Relaxed point defects in In3GaSe3 (Pnnm)

Each is one defect in a periodic cell, named by the atoms that it adds and removes. Nearby atoms may have rearranged, and its site needn't be the most stable one. Unless it was free, the lattice is the bulk crystal's, which may come from another functional.

One In vacancy (Ga12In35Se36, charge -1), relaxed in r2SCAN+rVV10:
83
Lattice="0 0 -11.9331 0 -12.2291 0 -15.2217 0 0" pbc="T T T"
Se -8.568 -10.368 -11.922
Se -13.723 -10.301 -11.927
In -4.341 -8.095 -11.93
Ga -14.597 -7.949 -11.928
In -12.443 -6.46 -11.929
Se -11.738 -1.628 -11.93
Ga -7.056 -10.382 -9.994
Se -6.162 -8.043 -9.971
Se -11.023 -7.74 -9.953
Se -4.147 -4.458 -9.953
In -3.295 -1.96 -9.954
In -10.276 -0.264 -9.976
In -4.929 -11.91 -9.936
In -1.117 -10.954 -9.946
In -11.905 -10.215 -9.936
Se -0.889 -7.977 -9.943
Se -14.33 -4.254 -9.944
Se -9.103 -4.203 -9.946
Ga -8.209 -1.865 -9.948
In -14.087 -1.266 -9.945
Se -3.466 -10.57 -7.958
Se -8.509 -10.368 -7.955
Se -13.741 -10.302 -7.955
In -4.366 -8.09 -7.987
In -8.712 -7.39 -8.012
In -12.466 -6.477 -7.988
In -2.719 -5.818 -7.964
In -6.508 -4.862 -7.99
Ga -0.607 -4.265 -7.957
In -10.922 -4.138 -7.957
Se -6.709 -1.883 -7.959
Se -1.481 -1.919 -7.962
Se -11.744 -1.637 -7.96
Ga -14.621 -7.951 -7.948
In -4.907 -11.916 -5.964
In -1.112 -10.964 -5.957
Ga -7.027 -10.388 -5.962
In -11.935 -10.252 -5.958
Se -6.13 -8.048 -5.962
Se -0.896 -7.983 -5.958
Se -11.052 -7.772 -5.961
Se -4.155 -4.464 -5.967
Se -14.34 -4.249 -5.969
Se -9.103 -4.183 -5.967
In -3.292 -1.974 -5.973
Ga -8.204 -1.848 -5.967
In -14.088 -1.277 -5.967
In -10.311 -0.299 -5.974
Se -3.476 -10.586 -3.972
Se -8.509 -10.371 -3.962
Se -13.742 -10.299 -3.963
Ga -14.62 -7.951 -3.974
In -2.718 -5.818 -3.982
In -6.506 -4.857 -3.988
Ga -0.606 -4.266 -3.98
In -10.918 -4.136 -3.98
Se -6.711 -1.878 -3.98
Se -1.486 -1.924 -3.979
Se -11.743 -1.635 -3.968
In -4.355 -8.098 -3.941
In -8.7 -7.39 -3.886
In -12.471 -6.466 -3.936
In -4.937 -11.915 -1.977
In -1.121 -10.956 -1.982
In -11.899 -10.208 -1.985
Se -6.158 -8.04 -1.96
Se -0.889 -7.977 -1.975
Se -11.015 -7.736 -1.972
Se -4.152 -4.463 -1.988
Se -14.329 -4.25 -2
Se -9.103 -4.203 -1.987
In -3.303 -1.965 -1.988
Ga -8.21 -1.865 -1.984
In -14.086 -1.26 -1.99
In -10.282 -0.268 -1.976
Ga -7.06 -10.381 -1.926
Se -3.47 -10.58 -0.001
In -2.711 -5.812 -0.008
In -6.541 -4.906 -0.007
Ga -0.595 -4.271 -0.003
In -10.91 -4.133 -0.003
Se -6.704 -1.889 -0.004
Se -1.476 -1.926 -0.006

One In vacancy (Ga12In35Se36, charge -3), relaxed in r2SCAN+rVV10:
83
Lattice="0 0 -11.9331 0 -12.2291 0 -15.2217 0 0" pbc="T T T"
Se -8.516 -10.375 -11.926
In -8.638 -7.398 -11.921
In -4.829 -11.791 -10.063
In -1.252 -11.003 -10.083
Se -6.21 -7.976 -9.975
Se -11.064 -7.763 -9.957
In -3.312 -1.921 -9.98
Ga -8.192 -1.827 -9.964
In -14.164 -1.331 -9.989
In -11.934 -10.251 -9.944
Ga -6.984 -10.306 -9.944
Se -0.881 -8.017 -9.93
Se -4.17 -4.41 -9.933
Se -14.319 -4.271 -9.932
Se -9.086 -4.174 -9.945
In -10.301 -0.288 -9.946
In -4.391 -8.051 -8.069
Se -3.474 -10.534 -7.959
Se -8.513 -10.382 -7.95
Se -13.746 -10.336 -7.957
Ga -14.591 -7.982 -7.96
In -8.496 -7.31 -8.002
In -2.714 -5.807 -8.021
In -6.404 -4.765 -7.975
Ga -0.581 -4.291 -7.987
In -10.899 -4.142 -7.956
Se -1.471 -1.938 -7.977
Se -6.721 -1.835 -7.955
Se -11.746 -1.642 -7.958
In -12.475 -6.447 -7.949
In -4.902 -11.901 -5.964
In -1.14 -10.932 -5.964
Ga -7.032 -10.395 -5.968
In -11.932 -10.233 -5.97
Se -6.105 -8.063 -5.968
Se -0.867 -7.984 -5.965
Se -11.056 -7.771 -5.973
Se -4.106 -4.442 -5.973
Se -14.339 -4.264 -5.983
Se -9.104 -4.154 -5.965
In -3.263 -1.943 -5.979
Ga -8.224 -1.826 -5.965
In -14.118 -1.266 -5.971
In -10.318 -0.278 -5.976
Se -3.483 -10.524 -3.987
Se -8.51 -10.379 -3.976
Se -13.73 -10.333 -3.973
Ga -14.591 -7.983 -3.975
In -12.474 -6.45 -3.993
In -6.377 -4.769 -3.962
Ga -0.576 -4.293 -3.97
In -10.914 -4.132 -3.983
Se -1.466 -1.939 -3.985
Se -6.712 -1.844 -3.987
Se -11.752 -1.629 -3.972
In -4.398 -8.042 -3.86
In -8.485 -7.296 -3.92
In -2.712 -5.802 -3.923
Ga -6.991 -10.302 -1.988
In -11.919 -10.242 -1.988
Se -6.219 -7.973 -1.956
Se -0.885 -8.025 -2.004
Se -11.057 -7.752 -1.987
Se -4.151 -4.4 -2.007
Se -14.321 -4.275 -2.024
Se -9.095 -4.171 -1.998
In -3.304 -1.906 -1.98
Ga -8.19 -1.829 -1.976
In -10.292 -0.282 -2.004
In -4.834 -11.782 -1.863
In -1.258 -11.007 -1.865
In -14.168 -1.332 -1.941
Se -13.732 -10.287 -0.005
Se -3.505 -10.322 -0.003
Ga -14.636 -7.936 -0.006
In -3.049 -6.477 0.001
In -12.51 -6.416 -0.004
In -6.37 -4.982 -0.018
Ga -0.837 -4.582 -0.007
In -10.894 -4.134 -0.003
Se -1.496 -2.029 -0.011
Se -6.695 -1.875 -0.006
Se -11.724 -1.636 -0.003

One Ga vacancy (Ga11In36Se36, charge -1), relaxed in r2SCAN+rVV10:
83
Lattice="0 0 -11.9331 0 -12.2291 0 -15.2217 0 0" pbc="T T T"
Se -8.515 -10.335 -11.929
In -8.833 -7.344 -11.919
In -12.725 -6.231 -11.93
Ga -7.004 -10.41 -9.953
Se -6.102 -8.067 -9.966
Se -0.933 -7.949 -9.961
Se -11.165 -7.674 -9.964
Se -3.947 -4.524 -10.03
Se -9.117 -4.141 -9.982
In -3.182 -1.981 -10.015
Ga -8.225 -1.803 -9.963
In -14.159 -1.575 -9.961
In -4.933 -12.019 -9.901
In -1.016 -11.064 -9.928
In -11.938 -10.193 -9.937
Se -14.297 -4.414 -9.851
In -10.329 -0.25 -9.949
In -12.664 -6.189 -8.051
In -6.498 -4.859 -8.08
Se -3.484 -10.597 -7.96
Se -8.519 -10.357 -7.968
In -8.855 -7.398 -7.985
Se -6.702 -1.848 -7.994
Se -13.706 -10.266 -7.925
In -4.329 -8.099 -7.943
Ga -14.607 -7.936 -7.938
In -2.69 -5.823 -7.897
Ga -0.558 -4.31 -7.945
In -10.832 -4.1 -7.922
Se -1.491 -1.971 -7.93
Se -11.706 -1.605 -7.942
In -4.903 -11.905 -5.959
In -1.138 -10.966 -5.955
Ga -7.03 -10.38 -5.971
In -11.831 -10.156 -5.967
Se -6.168 -8.026 -5.973
Se -0.902 -8.007 -5.958
Se -11.034 -7.676 -5.966
Se -4.243 -4.483 -5.965
Se -14.309 -4.23 -5.974
Se -8.975 -4.165 -5.973
In -3.343 -2 -5.971
Ga -8.166 -1.797 -5.969
In -14.101 -1.231 -5.972
In -10.287 -0.262 -5.983
Se -3.494 -10.592 -3.976
Se -8.525 -10.364 -3.965
Se -13.688 -10.247 -3.995
In -4.336 -8.094 -3.996
Ga -14.61 -7.934 -3.984
In -8.863 -7.42 -3.951
In -2.682 -5.824 -4.041
Ga -0.554 -4.305 -3.995
In -10.843 -4.085 -4.028
Se -1.485 -1.971 -4.017
Se -11.706 -1.588 -3.999
In -12.672 -6.18 -3.882
In -6.512 -4.894 -3.875
Se -6.697 -1.863 -3.95
Se -14.278 -4.388 -2.106
In -4.939 -12.018 -2.019
In -1.018 -11.088 -1.99
Ga -7.013 -10.411 -1.984
In -11.923 -10.178 -1.984
Se -6.118 -8.064 -1.976
Se -0.928 -7.967 -1.971
Se -11.153 -7.659 -1.974
Se -9.128 -4.142 -1.962
Ga -8.226 -1.808 -1.983
In -14.15 -1.552 -1.992
In -10.321 -0.242 -2.008
Se -3.927 -4.521 -1.906
In -3.179 -1.974 -1.934
Se -3.437 -10.743 -0.004
Se -13.763 -10.299 0
In -4.338 -8.33 -0.009
Ga -14.654 -7.973 0
In -2.686 -6.049 0
In -6.452 -4.865 -0.021
In -10.969 -4.061 -0.001
Se -6.708 -1.86 -0.011
Se -1.392 -1.681 -0.007
Se -11.797 -1.567 -0.006

One Ga vacancy (Ga11In36Se36, charge -3), relaxed in r2SCAN+rVV10:
83
Lattice="0 0 -11.9331 0 -12.2291 0 -15.2217 0 0" pbc="T T T"
Se -8.53 -10.361 -11.92
In -3.877 -7.628 -11.929
In -8.706 -7.358 -11.912
In -4.869 -11.872 -10.004
In -1.172 -11.08 -9.99
Ga -6.996 -10.349 -9.957
In -11.974 -10.248 -9.956
Se -6.151 -8.033 -9.977
Se -11.151 -7.744 -9.972
Se -4.146 -4.453 -9.953
Se -9.15 -4.196 -9.953
In -3.326 -1.972 -9.969
Ga -8.239 -1.864 -9.953
In -14.211 -1.497 -10.006
Se -0.94 -8.06 -9.906
In -10.336 -0.294 -9.948
Se -14.293 -4.369 -9.842
Se -8.53 -10.381 -7.973
In -4.406 -8.074 -7.986
Ga -14.632 -8.037 -7.952
In -8.676 -7.335 -8.002
In -12.59 -6.391 -7.977
In -2.734 -5.82 -8.024
In -6.407 -4.812 -8.046
Ga -0.586 -4.321 -7.957
Se -1.504 -1.973 -7.959
Se -6.743 -1.869 -7.968
Se -3.514 -10.564 -7.941
Se -13.73 -10.366 -7.933
In -10.931 -4.138 -7.936
Se -11.764 -1.63 -7.947
In -4.942 -11.933 -5.97
In -1.185 -10.975 -5.962
Ga -7.069 -10.411 -5.969
In -11.875 -10.217 -5.97
Se -6.199 -8.061 -5.97
Se -0.901 -8.044 -5.959
Se -11.057 -7.75 -5.973
Se -4.183 -4.481 -5.975
Se -14.354 -4.287 -5.973
Se -9.105 -4.203 -5.969
In -3.326 -1.998 -5.984
Ga -8.233 -1.874 -5.968
In -14.153 -1.281 -5.959
In -10.321 -0.309 -5.975
Se -3.536 -10.562 -4.003
Se -13.708 -10.362 -3.994
Ga -14.616 -8.039 -3.984
In -12.569 -6.399 -3.965
Ga -0.597 -4.321 -3.992
In -10.919 -4.141 -3.992
Se -1.522 -1.978 -3.998
Se -6.739 -1.857 -3.975
Se -11.751 -1.633 -3.981
Se -8.525 -10.392 -3.949
In -4.424 -8.071 -3.94
In -8.663 -7.352 -3.914
In -2.745 -5.821 -3.926
In -6.413 -4.8 -3.915
Se -14.296 -4.354 -2.121
In -1.178 -11.093 -1.966
Ga -7.001 -10.346 -1.962
In -11.958 -10.243 -1.969
Se -0.926 -8.082 -2.033
Se -6.175 -8.022 -1.95
Se -11.132 -7.743 -1.964
Se -4.15 -4.46 -1.987
Se -9.141 -4.196 -1.976
In -3.34 -1.976 -1.987
Ga -8.234 -1.861 -1.979
In -10.329 -0.292 -1.997
In -4.875 -11.87 -1.923
In -14.207 -1.489 -1.949
Se -3.441 -10.525 -0.008
Se -13.797 -10.326 -0.001
Ga -14.725 -7.983 -0.003
In -12.648 -6.383 -0.004
In -1.301 -4.96 -0.023
In -6.34 -4.914 -0.006
In -10.966 -4.138 -0.001
Se -1.539 -1.987 -0.017
Se -6.736 -1.894 -0.002
Se -11.779 -1.638 0

One Ga vacancy (Ga11In36Se36, charge -2, atomic moments summing to 0.6 μB), loosely relaxed in r2SCAN+rVV10:
83
Lattice="0 0 -11.9331 0 -12.2291 0 -15.2217 0 0" pbc="T T T"
Se -8.545 -10.374 -11.925
In -3.911 -7.704 -11.926
In -8.686 -7.378 -11.914
In -4.908 -11.89 -9.988
In -1.168 -11.024 -9.979
In -11.958 -10.243 -9.951
Se -6.173 -8.044 -9.972
Se -11.112 -7.747 -9.962
Se -4.009 -4.527 -10.029
Se -9.135 -4.198 -9.958
Ga -8.238 -1.862 -9.962
In -14.228 -1.468 -9.996
In -10.341 -0.3 -9.956
Ga -7.027 -10.359 -9.949
Se -0.94 -8.011 -9.931
Se -14.425 -4.393 -9.901
In -3.371 -1.989 -9.942
In -6.36 -4.789 -8.09
Se -8.545 -10.381 -7.956
In -4.414 -8.113 -7.99
Ga -14.633 -8.013 -7.962
In -8.636 -7.327 -7.989
In -12.567 -6.4 -7.976
In -2.728 -5.876 -7.986
Se -1.527 -1.976 -7.955
Se -6.744 -1.864 -7.97
Se -11.768 -1.635 -7.955
Se -3.509 -10.593 -7.949
Se -13.739 -10.347 -7.942
Ga -0.628 -4.32 -7.931
In -10.918 -4.133 -7.95
In -4.94 -11.939 -5.963
In -1.167 -10.97 -5.961
Ga -7.064 -10.411 -5.968
In -11.896 -10.204 -5.969
Se -6.181 -8.064 -5.964
Se -0.903 -8.032 -5.964
Se -11.071 -7.726 -5.966
Se -4.21 -4.508 -5.965
Se -14.338 -4.286 -5.985
Se -9.112 -4.211 -5.964
In -3.348 -2.019 -5.981
Ga -8.239 -1.881 -5.968
In -14.157 -1.273 -5.982
In -10.324 -0.295 -5.981
Se -3.52 -10.592 -3.992
Se -8.537 -10.396 -3.961
Se -13.723 -10.331 -3.985
Ga -14.631 -8.01 -3.974
In -12.567 -6.397 -3.968
In -2.714 -5.879 -3.958
Ga -0.615 -4.318 -4.027
In -10.936 -4.119 -3.99
Se -1.522 -1.978 -4.008
Se -6.741 -1.867 -3.973
Se -11.775 -1.618 -3.983
In -4.413 -8.108 -3.934
In -8.634 -7.362 -3.925
In -6.36 -4.802 -3.841
Se -14.415 -4.367 -2.058
In -1.171 -11.04 -1.957
Ga -7.021 -10.359 -1.97
In -11.944 -10.23 -1.976
Se -6.183 -8.037 -1.958
Se -0.931 -8.03 -2.006
Se -11.105 -7.732 -1.982
Se -9.15 -4.2 -1.985
In -3.36 -1.993 -2.02
Ga -8.241 -1.868 -1.981
In -14.225 -1.452 -1.961
In -10.335 -0.292 -1.996
In -4.904 -11.895 -1.929
Se -3.968 -4.54 -1.896
Se -3.461 -10.584 -0.002
Se -13.781 -10.316 -0.002
Ga -14.692 -7.975 -0.002
In -12.596 -6.4 -0.001
In -6.327 -4.916 -0.02
In -1.275 -4.721 -0.02
In -10.953 -4.127 0.001
Se -6.728 -1.897 -0.01
Se -1.569 -1.932 -0.007
Se -11.796 -1.636 -0.003

One Se vacancy (Ga12In36Se35, charge +2), relaxed in r2SCAN+rVV10:
83
Lattice="0 0 -11.9331 0 -12.2291 0 -15.2217 0 0" pbc="T T T"
Se -13.676 -10.257 -11.926
Ga -14.595 -7.92 -11.929
In -8.701 -7.381 -11.924
In -4.781 -7.423 -11.92
In -12.469 -6.421 -11.923
In -1.024 -10.955 -10.109
Ga -7.078 -10.469 -9.973
Se -0.921 -7.944 -9.987
Se -4.119 -4.433 -9.954
Se -9.088 -4.227 -9.952
In -3.212 -1.972 -9.972
In -11.906 -10.217 -9.901
Se -6.222 -8.143 -9.855
Se -11.033 -7.735 -9.909
Se -14.269 -4.204 -9.936
Ga -8.258 -1.891 -9.937
In -14.034 -1.254 -9.903
In -10.321 -0.292 -9.94
In -5.14 -12.203 -9.681
Se -3.451 -10.65 -8.074
Se -13.858 -10.268 -8.018
In -4.26 -8.141 -7.976
Ga -14.678 -7.896 -7.971
In -2.692 -5.808 -7.98
In -6.486 -4.931 -7.97
Ga -0.588 -4.243 -7.963
Se -6.665 -1.873 -8.012
Se -1.456 -1.896 -7.959
Se -8.513 -10.407 -7.925
In -8.741 -7.424 -7.852
In -12.522 -6.408 -7.933
In -10.857 -4.155 -7.914
Se -11.725 -1.66 -7.949
In -4.808 -11.885 -5.966
In -1.104 -10.961 -5.972
Ga -6.973 -10.414 -5.966
In -12.104 -10.297 -5.96
Se -6.038 -8.086 -5.961
Se -0.941 -7.935 -5.963
Se -11.165 -7.833 -5.958
Se -4.145 -4.497 -5.976
Se -14.324 -4.227 -5.976
Se -8.997 -4.092 -5.964
In -3.287 -2.003 -5.978
Ga -8.167 -1.721 -5.97
In -14.075 -1.273 -5.973
In -10.336 -0.245 -5.981
Se -8.51 -10.399 -4
In -4.246 -8.142 -3.955
Ga -14.683 -7.898 -3.957
In -8.747 -7.423 -4.037
In -12.524 -6.418 -3.981
In -2.689 -5.804 -3.984
In -6.483 -4.937 -3.996
In -10.863 -4.163 -4.023
Ga -0.59 -4.236 -3.981
Se -1.459 -1.888 -3.996
Se -11.725 -1.67 -3.99
Se -3.448 -10.654 -3.875
Se -13.87 -10.279 -3.906
Se -6.659 -1.854 -3.938
In -5.145 -12.213 -2.244
Se -6.201 -8.143 -2.072
Ga -7.068 -10.464 -1.966
In -11.916 -10.225 -2.023
Se -11.044 -7.745 -2.012
Se -4.109 -4.426 -1.996
Se -14.274 -4.198 -2.016
Se -9.084 -4.223 -1.99
In -3.205 -1.964 -1.979
Ga -8.255 -1.887 -2.004
In -14.036 -1.254 -2.037
In -10.321 -0.292 -2.028
Se -0.926 -7.93 -1.932
In -1.039 -10.937 -1.822
Se -8.569 -10.41 -0.001
In -2.563 -5.734 -0.015
In -6.436 -4.768 -0.032
Ga -0.476 -4.189 -0.004
In -10.911 -4.114 -0.005
Se -6.753 -1.987 -0.008
Se -1.416 -1.885 -0.008
Se -11.757 -1.619 -0.005

One Se vacancy (Ga12In36Se35, charge -2), loosely relaxed in r2SCAN+rVV10:
83
Lattice="0 0 -11.9331 0 -12.2291 0 -15.2217 0 0" pbc="T T T"
Se -8.547 -10.357 -11.923
In -8.688 -7.447 -11.867
In -12.503 -6.348 -11.931
Se -1.484 -1.986 -11.91
In -4.934 -11.952 -10.315
In -1.317 -10.863 -10.253
Se -5.93 -8.155 -10.107
Se -4.137 -4.522 -9.97
In -10.303 -0.258 -9.959
Ga -7.016 -10.43 -9.918
In -11.943 -10.222 -9.934
Se -0.864 -7.953 -9.939
Se -11.101 -7.725 -9.938
Se -14.302 -4.214 -9.939
Se -9.125 -4.147 -9.937
In -3.341 -1.989 -9.917
Ga -8.196 -1.812 -9.95
In -14.192 -1.232 -9.947
Se -3.469 -10.644 -8.119
Se -13.77 -10.316 -7.963
In -4.279 -8.131 -8.035
In -8.655 -7.34 -7.983
In -2.694 -5.82 -7.984
In -6.432 -4.818 -8.015
Ga -0.582 -4.264 -7.967
In -10.942 -4.103 -7.962
Se -6.715 -1.859 -7.955
Se -1.454 -1.911 -7.956
Se -11.782 -1.612 -7.971
Se -8.548 -10.314 -7.926
Ga -14.608 -7.975 -7.939
In -12.515 -6.408 -7.924
In -4.917 -11.921 -5.975
Ga -7.024 -10.368 -5.987
In -11.931 -10.247 -5.977
Se -6.082 -8.052 -6.012
Se -0.893 -7.958 -5.962
Se -11.039 -7.758 -5.966
Se -4.123 -4.445 -5.984
Se -14.34 -4.235 -5.961
Se -9.132 -4.203 -5.976
Ga -8.221 -1.874 -5.97
In -3.265 -1.948 -5.973
In -14.169 -1.221 -5.972
In -10.319 -0.303 -5.966
In -1.245 -10.909 -5.917
Se -8.49 -10.378 -3.996
Se -13.741 -10.311 -3.978
In -4.32 -8.098 -3.966
Ga -14.578 -7.972 -4.011
In -12.493 -6.402 -3.996
In -2.714 -5.793 -3.956
In -6.427 -4.815 -3.971
Ga -0.6 -4.24 -3.955
In -10.93 -4.096 -3.975
Se -6.707 -1.871 -4.002
Se -1.482 -1.888 -3.962
Se -11.792 -1.611 -3.964
Se -3.52 -10.6 -3.872
In -8.613 -7.39 -3.915
Ga -6.974 -10.434 -1.993
In -11.902 -10.211 -2.01
Se -0.836 -7.925 -2.023
Se -11.06 -7.716 -1.985
Se -4.149 -4.438 -1.994
Se -14.314 -4.195 -2.004
Se -9.112 -4.163 -2.001
In -3.333 -1.892 -1.969
Ga -8.193 -1.823 -2.011
In -14.261 -1.173 -1.967
In -10.314 -0.284 -2.005
Se -6.057 -8.085 -1.936
In -1.502 -10.735 -1.63
In -4.894 -11.869 -1.288
In -3.894 -8.739 -0.159
Se -13.709 -10.252 -0.019
Ga -14.588 -7.911 -0.005
In -2.759 -6.026 -0.038
In -6.414 -5.065 -0.041
Ga -0.666 -4.357 -0.001
In -10.901 -4.063 -0.008
Se -6.727 -1.976 -0.018
Se -11.772 -1.577 -0.001

One Se vacancy (Ga12In36Se35, charge -4), relaxed in r2SCAN+rVV10:
83
Lattice="0 0 -11.9331 0 -12.2291 0 -15.2217 0 0" pbc="T T T"
Se -8.548 -10.357 -11.926
Se -13.739 -10.321 -11.919
Ga -14.659 -7.989 -11.929
In -8.702 -7.423 -11.922
In -12.602 -6.374 -11.918
In -2.562 -5.527 -11.911
Ga -0.597 -3.528 -11.863
In -2.882 -2.031 -10.392
In -14.296 -1.499 -10.234
In -1.343 -11.027 -10.089
Ga -8.184 -1.844 -9.957
In -4.905 -12.159 -9.921
Ga -6.958 -10.432 -9.949
In -11.94 -10.259 -9.926
Se -6.168 -8.024 -9.936
Se -0.931 -8.035 -9.948
Se -11.102 -7.762 -9.945
Se -4.253 -4.38 -9.879
Se -9.073 -4.195 -9.939
In -10.31 -0.316 -9.94
Se -14.204 -4.457 -9.828
Se -3.486 -10.551 -7.979
Se -13.807 -10.371 -7.996
In -4.338 -8.056 -7.976
Ga -14.64 -8.018 -7.973
In -12.581 -6.397 -7.963
In -2.748 -5.74 -7.999
In -6.509 -4.864 -7.959
Ga -0.542 -4.312 -7.958
In -10.905 -4.155 -7.95
Se -1.359 -1.955 -7.968
Se -6.71 -1.879 -7.95
Se -11.765 -1.673 -8.012
Se -8.527 -10.382 -7.925
In -8.777 -7.43 -7.9
In -4.879 -11.923 -5.956
In -1.233 -10.904 -5.979
Ga -7.031 -10.405 -5.959
In -12.039 -10.307 -5.954
Se -6.13 -8.054 -5.964
Se -0.911 -7.997 -5.969
Se -14.28 -4.35 -5.986
Se -4.114 -4.402 -5.965
Se -9.089 -4.187 -5.97
In -3.156 -1.932 -5.985
Ga -8.25 -1.838 -5.986
In -14.255 -1.215 -5.984
In -10.41 -0.354 -5.984
Se -11.17 -7.82 -5.943
Se -1.284 -1.933 -4.092
Se -3.462 -10.503 -3.989
Se -8.529 -10.368 -3.994
Ga -14.651 -8.017 -3.952
In -4.332 -8.01 -3.954
In -8.762 -7.399 -3.99
Ga -0.516 -4.303 -3.995
In -10.925 -4.132 -3.999
Se -6.731 -1.884 -4.019
Se -13.841 -10.374 -3.933
In -12.617 -6.37 -3.92
In -2.744 -5.684 -3.899
In -6.401 -4.83 -3.899
Se -11.811 -1.658 -3.948
Se -14.23 -4.423 -2.083
In -4.864 -12.155 -2.021
Ga -6.96 -10.466 -1.977
In -11.969 -10.254 -1.996
Se -6.163 -8.05 -2.003
Se -0.938 -8.01 -1.959
Se -11.124 -7.757 -1.982
Se -9.087 -4.175 -2.006
Se -4.085 -4.198 -2.013
Ga -8.196 -1.826 -2.001
In -10.323 -0.293 -2.049
In -1.309 -11.019 -1.931
In -14.394 -1.489 -1.716
In -2.638 -1.808 -1.501
In -6.319 -4.886 -0.076
Se -3.596 -10.474 -0.001
In -4.277 -7.898 -0.01
In -10.874 -4.151 -0.007
Se -6.684 -1.891 -0.017
Se -11.69 -1.651 -0.009

One Se vacancy (Ga12In36Se35, charge -1, atomic moments summing to 0.6 μB), relaxed in r2SCAN+rVV10:
83
Lattice="0 0 -11.9331 0 -12.2291 0 -15.2217 0 0" pbc="T T T"
Se -8.545 -10.335 -11.92
In -8.717 -7.402 -11.889
In -12.502 -6.368 -11.93
Se -1.449 -1.999 -11.929
In -4.918 -11.936 -10.247
In -1.224 -10.912 -10.184
Se -5.966 -8.1 -10.072
Ga -7.004 -10.367 -9.954
Se -4.136 -4.512 -9.978
In -3.306 -1.996 -9.976
Ga -8.209 -1.824 -9.954
In -10.318 -0.272 -9.955
In -11.943 -10.223 -9.93
Se -0.88 -7.978 -9.945
Se -11.093 -7.729 -9.931
Se -14.312 -4.234 -9.944
Se -9.126 -4.158 -9.947
In -14.162 -1.263 -9.944
Se -3.47 -10.649 -8.107
Se -13.788 -10.313 -7.966
In -4.276 -8.136 -8.016
In -8.671 -7.355 -7.958
In -2.698 -5.818 -7.977
In -6.448 -4.826 -8.012
Ga -0.592 -4.257 -7.967
In -10.925 -4.115 -7.957
Se -6.697 -1.851 -7.981
Se -1.482 -1.909 -7.976
Se -11.78 -1.625 -7.967
Se -8.501 -10.337 -7.946
Ga -14.625 -7.967 -7.941
In -12.516 -6.411 -7.924
In -4.907 -11.929 -5.952
Ga -6.998 -10.361 -5.979
In -11.958 -10.252 -5.972
Se -6.069 -8.044 -5.996
Se -0.904 -7.959 -5.958
Se -11.052 -7.773 -5.965
Se -4.142 -4.459 -5.985
Se -14.349 -4.222 -5.964
Se -9.092 -4.176 -5.986
In -3.277 -1.968 -5.981
Ga -8.196 -1.837 -5.981
In -14.157 -1.233 -5.968
In -10.324 -0.301 -5.979
In -1.214 -10.921 -5.913
Se -8.48 -10.37 -3.99
Se -13.764 -10.311 -3.97
In -4.314 -8.108 -3.951
Ga -14.593 -7.965 -4.003
In -12.496 -6.402 -3.995
In -2.722 -5.798 -3.967
In -6.447 -4.806 -3.969
Ga -0.618 -4.236 -3.969
In -10.904 -4.108 -3.996
Se -1.51 -1.887 -3.962
Se -6.693 -1.838 -3.994
Se -11.776 -1.624 -3.981
In -8.631 -7.391 -3.938
Se -3.514 -10.617 -3.836
Ga -6.992 -10.378 -1.979
In -11.912 -10.217 -2.016
Se -0.855 -7.935 -2.01
Se -11.062 -7.725 -1.992
Se -4.149 -4.455 -1.977
Se -14.323 -4.208 -2.017
Se -9.109 -4.163 -2.005
Ga -8.198 -1.824 -2.011
In -14.214 -1.204 -1.981
In -10.321 -0.289 -2.014
Se -6.071 -8.054 -1.935
In -3.323 -1.921 -1.95
In -1.449 -10.773 -1.637
In -4.881 -11.842 -1.399
In -4.003 -8.701 -0.1
Se -13.708 -10.261 -0.018
Ga -14.594 -7.924 -0.002
In -2.745 -6.022 -0.034
In -6.446 -5.001 -0.029
Ga -0.646 -4.369 -0.011
In -10.908 -4.074 -0.016
Se -6.732 -1.94 -0.018
Se -11.785 -1.588 -0.007

One Se vacancy (Ga12In36Se35, charge -3, atomic moments summing to 0.6 μB), relaxed in r2SCAN+rVV10:
83
Lattice="0 0 -11.9331 0 -12.2291 0 -15.2217 0 0" pbc="T T T"
Se -3.611 -10.457 -11.912
Se -13.729 -10.32 -11.918
Ga -14.645 -7.988 -11.926
In -8.709 -7.409 -11.931
In -12.574 -6.391 -11.924
In -2.551 -5.553 -11.9
In -3.028 -1.976 -10.405
In -14.243 -1.458 -10.211
In -1.307 -11.01 -10.063
In -4.935 -12.092 -9.887
Ga -6.987 -10.411 -9.944
In -11.924 -10.262 -9.93
Se -6.182 -8.016 -9.932
Se -0.926 -8.024 -9.95
Se -11.083 -7.766 -9.94
Se -14.233 -4.397 -9.892
Se -4.226 -4.379 -9.899
Se -9.073 -4.207 -9.931
Ga -8.184 -1.854 -9.943
In -10.298 -0.313 -9.925
Se -1.419 -1.942 -8.059
Se -3.492 -10.552 -7.97
Se -13.804 -10.365 -8.001
In -4.337 -8.056 -7.981
Ga -14.644 -8.01 -7.975
In -2.744 -5.748 -7.999
Ga -0.565 -4.288 -7.998
In -10.918 -4.148 -7.959
Se -11.789 -1.664 -8.002
Se -8.528 -10.367 -7.915
In -8.767 -7.41 -7.895
In -12.557 -6.422 -7.948
In -6.51 -4.857 -7.948
Se -6.7 -1.87 -7.94
In -1.21 -10.928 -5.983
Ga -7.019 -10.409 -5.958
In -12.038 -10.321 -5.958
Se -6.11 -8.063 -5.955
Se -0.919 -7.999 -5.98
Se -11.158 -7.837 -5.955
Se -4.088 -4.407 -5.957
Se -14.316 -4.304 -6.009
Se -9.1 -4.188 -5.974
In -3.137 -1.933 -5.97
Ga -8.242 -1.843 -5.978
In -14.23 -1.253 -5.969
In -10.401 -0.359 -5.971
In -4.874 -11.937 -5.948
Se -3.452 -10.526 -3.97
Se -8.522 -10.378 -3.988
Ga -14.655 -8.028 -3.97
In -8.752 -7.39 -3.999
Ga -0.522 -4.293 -3.989
In -10.941 -4.145 -4.005
Se -6.716 -1.87 -4.015
Se -1.337 -1.931 -3.956
Se -13.843 -10.386 -3.935
In -4.314 -8.031 -3.948
In -12.597 -6.408 -3.939
In -2.722 -5.711 -3.91
In -6.414 -4.811 -3.931
Se -11.822 -1.661 -3.947
Se -14.196 -4.441 -2.1
In -4.867 -12.052 -1.982
Ga -6.978 -10.428 -1.989
In -11.961 -10.27 -2
Se -6.17 -8.036 -2.01
Se -0.927 -8.025 -1.961
Se -11.119 -7.771 -1.999
Se -9.094 -4.191 -2.021
Se -4.085 -4.248 -2.008
Ga -8.195 -1.849 -2.007
In -10.308 -0.302 -2.042
In -1.3 -10.999 -1.872
In -14.277 -1.472 -1.754
In -2.838 -1.853 -1.474
In -6.355 -4.886 -0.056
Se -8.539 -10.36 -0.009
In -4.294 -7.887 -0.007
In -10.86 -4.16 -0.006
Ga -0.522 -3.634 -0.036
Se -6.699 -1.899 -0.016
Se -11.67 -1.654 -0.001
